Relaxed surfaces of NiMn3N4 (Pm-3m)

Miller indices refer to the conventional cell with roughly a = 4.1 Å. A slab's termination, or an adsorbate's site, needn't be the most stable one. Unless it was free, the lattice is the bulk crystal's, which may come from another functional.

A (100) slab (9 Mn, 12 N and 3 Ni atoms, net moment 6.6 μB), relaxed in r2SCAN with the first 8 atoms held:
24
Lattice="4.1677 0 0 0 4.1677 0 0 0 24.5707" pbc="T T F"
Ni 0 0 11.256
N 2.084 0 11.256
N 0 2.084 11.256
Mn 2.084 2.084 11.256
N 0 0 13.314
Mn 2.084 0 13.314
Mn 0 2.084 13.314
N 2.084 2.084 13.314
Ni 0 0 7.164
N 2.084 0 7.203
N 0 2.084 7.203
Mn 2.084 2.084 7.179
N 0 0 9.218
Mn 2.084 0 9.189
Mn 0 2.084 9.189
N 2.084 2.084 9.239
N 2.084 0 15.314
N 0 2.084 15.314
Ni 0 0 15.433
Mn 2.084 2.084 15.355
Mn 2.084 0 17.411
Mn 0 2.084 17.411
N 2.084 2.084 17.382
N 0 0 17.468

A (211) slab (21 Mn, 28 N and 7 Ni atoms, net moment 20.9 μB), relaxed in r2SCAN:
56
Lattice="5.894 0 0 0 7.1891 0 0 0 26.0916" pbc="T T F"
N 4.358 3.34 7.317
N 1.639 1.833 7.387
Mn 1.478 0 7.497
Ni 5.829 2.275 8.019
Mn 3.243 2.308 8.123
N 0.091 5.927 8.121
N 2.781 5.964 8.148
Mn 4.382 4.86 8.589
Mn 1.429 4.765 8.917
N 4.374 1.117 8.987
N 2.923 3.472 9.611
N 0.07 3.446 9.668
Mn 5.796 7.047 9.695
Ni 2.922 7.112 9.678
Mn 1.473 2.332 10.535
Mn 4.434 2.348 10.535
N 1.468 5.987 10.527
N 4.432 5.829 10.56
N 2.925 1.1 11.287
N 5.878 1.117 11.331
Mn 2.951 4.697 11.356
Ni 5.882 4.698 11.358
N 1.475 3.509 12.209
N 4.401 3.485 12.225
Mn 1.471 7.113 12.215
Mn 4.413 7.066 12.16
Ni 2.924 2.298 13.046
Mn 5.875 2.298 13.046
N 2.965 5.892 13.046
N 5.887 5.892 13.046
N 1.475 1.087 13.883
N 4.401 1.11 13.866
Mn 1.471 4.672 13.877
Mn 4.413 4.718 13.932
Mn 2.951 7.088 14.736
Ni 5.882 7.086 14.734
N 2.925 3.495 14.805
N 5.878 3.478 14.761
N 4.432 5.955 15.532
Mn 4.434 2.247 15.557
Mn 1.473 2.263 15.557
N 1.468 5.798 15.564
N 0.07 1.149 16.424
Ni 2.922 4.672 16.414
Mn 5.796 4.737 16.397
N 2.923 1.123 16.481
N 4.374 3.479 17.105
Mn 1.429 7.019 17.175
Mn 4.382 6.924 17.502
N 2.781 5.821 17.944
Mn 3.243 2.287 17.968
N 0.091 5.857 17.971
Ni 5.829 2.32 18.073
Mn 1.478 4.595 18.595
N 1.639 2.763 18.705
N 4.358 1.255 18.774

A (110) slab (12 Mn, 16 N and 4 Ni atoms, net moment 11.6 μB), relaxed in r2SCAN with the first 12 atoms held:
32
Lattice="4.1677 0 0 0 5.8578 0 0 0 25.9946" pbc="T T F"
Mn 0 2.856 11.533
N 2.084 2.856 11.533
Ni 0 5.785 11.533
N 2.084 5.785 11.533
N 0 1.374 12.997
Mn 2.084 1.374 12.997
N 0 4.302 12.997
Mn 2.084 4.302 12.997
Ni 0 2.82 14.462
N 2.084 2.82 14.462
Mn 0 5.749 14.462
N 2.084 5.749 14.462
N 0 4.344 7.294
Mn 2.084 4.306 7.365
Ni 0 2.911 8.598
Mn 0 5.76 8.613
N 2.084 2.941 8.723
N 2.084 5.741 8.705
Mn 2.084 1.419 9.993
N 0 1.455 9.975
Mn 2.084 4.348 10.148
N 0 4.34 10.19
N 0 1.356 15.82
Mn 2.084 1.348 15.878
N 0 4.311 15.989
Mn 2.084 4.281 16.011
Mn 0 2.709 17.334
N 2.084 2.757 17.303
N 2.084 5.782 17.272
Ni 0 5.769 17.371
N 0 1.339 18.692
Mn 2.084 1.263 18.696

A (310) slab (24 Mn, 32 N and 8 Ni atoms, net moment 18.9 μB), relaxed in r2SCAN with the first 28 atoms held:
64
Lattice="4.1677 0 0 0 13.1632 0 0 0 24.7063" pbc="T T F"
Ni 0 1.287 10.398
N 2.084 1.287 10.398
Mn 0 7.869 10.398
N 2.084 7.869 10.398
N 0 5.889 11.05
Mn 2.084 5.889 11.05
N 0 12.471 11.05
Mn 2.084 12.471 11.05
Mn 0 3.91 11.701
N 2.084 3.91 11.701
Ni 0 10.492 11.701
N 2.084 10.492 11.701
N 0 1.931 12.353
Mn 2.084 1.931 12.353
N 0 8.512 12.353
Mn 2.084 8.512 12.353
Ni 0 6.533 13.005
N 2.084 6.533 13.005
Mn 0 13.115 13.005
N 2.084 13.115 13.005
N 0 4.554 13.656
Mn 2.084 4.554 13.656
N 0 11.135 13.656
Mn 2.084 11.135 13.656
Ni 0 2.574 14.308
N 2.084 2.574 14.308
Mn 0 9.156 14.308
N 2.084 9.156 14.308
Mn 2.084 10.928 7.242
N 0 10.966 7.223
Mn 0 2.494 7.911
N 2.084 2.459 7.873
Ni 0 9.114 7.856
N 2.084 9.065 7.886
N 0 0.57 8.477
Mn 2.084 0.63 8.491
N 0 7.201 8.512
Mn 2.084 7.163 8.463
Mn 0 11.79 8.977
Ni 0 5.286 9.099
N 2.084 11.805 9.063
N 2.084 5.256 9.169
Mn 2.084 3.293 9.645
N 0 3.334 9.725
N 0 9.826 9.775
Mn 2.084 9.807 9.778
N 0 0.589 14.891
Mn 2.084 0.635 14.934
N 0 7.111 15.013
Mn 2.084 7.152 15.084
Mn 0 5.165 15.594
N 2.084 5.177 15.566
N 2.084 11.798 15.623
Ni 0 11.83 15.714
Mn 2.084 3.256 16.244
N 0 9.849 16.156
Mn 2.084 9.801 16.234
N 0 3.28 16.25
N 2.084 1.367 16.839
Ni 0 7.998 16.801
N 2.084 7.969 16.809
Mn 0 1.304 16.869
Mn 2.084 12.584 17.49
N 0 12.688 17.536
